Relaxed surfaces of La6Ac2O10NF (Pm)

Miller indices refer to the conventional cell with roughly a = 6.9 Å, b = 4.0 Å, c = 12.4 Å, beta = 90.4°. A slab's termination, or an adsorbate's site, needn't be the most stable one. Unless it was free, the lattice is the bulk crystal's, which may come from another functional.

A (102) slab (6 Ac, 3 F, 18 La, 3 N and 30 O atoms), relaxed in r2SCAN with the first 27 atoms held:
60
Lattice="4.0124 0 0 0 18.5577 0 0 0 29.6446" pbc="T T F"
La 2.006 5.894 12.171
O 0 7.196 12.402
O 0 4.104 12.521
O 0 10.229 12.496
O 0 0.91 12.636
O 0 16.434 12.552
O 0 13.294 12.745
La 2.006 11.546 12.94
La 2.006 2.102 13.012
Ac 0 8.539 14.497
La 0 17.882 14.482
O 2.006 9.951 14.704
N 2.006 0.489 14.811
O 2.006 6.673 14.772
O 2.006 3.441 14.95
F 2.006 15.797 14.864
O 2.006 12.792 14.962
Ac 0 4.796 15.198
La 0 13.985 15.202
La 2.006 1.822 16.725
La 2.006 11.141 16.767
O 0 12.442 16.998
O 0 3.123 17.148
O 0 9.351 17.118
O 0 15.476 17.092
O 0 6.157 17.232
O 0 18.54 17.341
O 0 4.747 8.1
La 2.006 6.24 8.328
O 0 13.892 8.252
O 0 7.644 8.396
La 2.006 14.942 8.515
Ac 0 3.361 9.889
La 0 12.455 10.15
O 2.006 16.618 10.13
O 2.006 4.6 10.217
F 2.006 10.705 10.209
O 2.006 1.241 10.375
O 2.006 7.445 10.421
La 0 8.599 10.444
N 2.006 13.649 10.362
Ac 0 18.218 10.636
La 2.006 15.164 12.159
La 2.006 16.779 17.505
La 2.006 7.365 17.576
La 0 4.534 19.015
Ac 0 13.879 19.186
O 2.006 15.208 19.2
O 2.006 11.666 19.302
F 2.006 2.513 19.483
N 2.006 5.758 19.542
O 2.006 8.719 19.467
O 2.006 18.02 19.484
Ac 0 10.141 19.693
La 0 0.581 19.812
La 2.006 7.338 21.271
O 0 15.002 21.304
La 2.006 16.345 21.333
O 0 8.393 21.537
O 0 17.9 21.543

A (102) slab (10 Ac, 5 F, 30 La, 5 N and 50 O atoms), relaxed in r2SCAN with the first 39 atoms held:
100
Lattice="4.0124 0 0 0 18.5577 0 0 0 38.837" pbc="T T F"
O 2.006 3.441 14.95
F 2.006 15.797 14.864
O 2.006 12.792 14.962
Ac 0 4.796 15.198
La 0 13.985 15.202
La 2.006 1.822 16.725
La 2.006 11.141 16.767
O 0 12.442 16.998
O 0 3.123 17.148
O 0 9.351 17.118
O 0 15.476 17.092
O 0 6.157 17.232
O 0 18.54 17.341
La 2.006 16.792 17.536
La 2.006 7.349 17.608
La 0 4.57 19.078
Ac 0 13.785 19.093
O 2.006 15.197 19.3
N 2.006 5.735 19.408
O 2.006 11.92 19.369
F 2.006 2.486 19.46
O 2.006 8.687 19.546
O 2.006 18.039 19.559
La 0 0.674 19.798
Ac 0 10.043 19.795
La 2.006 7.069 21.321
La 2.006 16.387 21.363
O 0 17.689 21.595
O 0 2.165 21.689
O 0 8.369 21.745
O 0 14.597 21.714
O 0 11.403 21.828
O 0 5.229 21.937
La 2.006 3.481 22.132
La 2.006 12.595 22.204
Ac 0 0.474 23.689
La 0 9.817 23.675
O 2.006 1.886 23.897
O 2.006 17.166 23.965
O 0 4.79 8.138
O 0 13.918 8.21
La 2.006 6.247 8.383
O 0 7.674 8.458
La 2.006 14.967 8.451
Ac 0 3.356 9.912
O 2.006 16.671 10.052
La 0 12.516 10.165
O 2.006 4.628 10.269
F 2.006 10.694 10.262
N 2.006 13.694 10.305
O 2.006 1.341 10.386
O 2.006 7.466 10.5
La 0 8.62 10.473
Ac 0 18.22 10.617
La 2.006 15.188 12.103
La 2.006 5.892 12.228
O 0 16.496 12.44
O 0 7.149 12.497
O 0 10.325 12.486
O 0 3.996 12.56
O 0 13.407 12.636
O 0 0.851 12.65
La 2.006 2.132 12.977
La 2.006 11.475 12.964
Ac 0 8.511 14.508
La 0 17.901 14.491
O 2.006 9.947 14.716
N 2.006 0.477 14.824
O 2.006 6.711 14.873
F 2.006 7.742 23.998
N 2.006 10.992 23.995
O 2.006 4.746 24.129
O 2.006 13.938 24.155
La 0 5.94 24.365
Ac 0 15.279 24.396
La 2.006 12.271 25.929
La 2.006 3.157 25.952
O 0 4.375 26.155
O 0 7.465 26.179
O 0 13.659 26.365
O 0 1.211 26.478
O 0 10.547 26.459
O 0 16.616 26.504
La 2.006 8.718 26.631
La 2.006 17.86 26.864
La 0 15.026 28.247
Ac 0 5.807 28.35
O 2.006 7.143 28.325
O 2.006 3.642 28.444
O 2.006 9.963 28.612
F 2.006 12.973 28.716
O 2.006 0.658 28.757
N 2.006 16.259 28.806
Ac 0 2.054 28.912
La 0 11.092 28.968
O 0 6.941 30.443
La 2.006 8.291 30.464
La 2.006 17.826 30.548
O 0 9.831 30.684
O 0 0.327 30.801
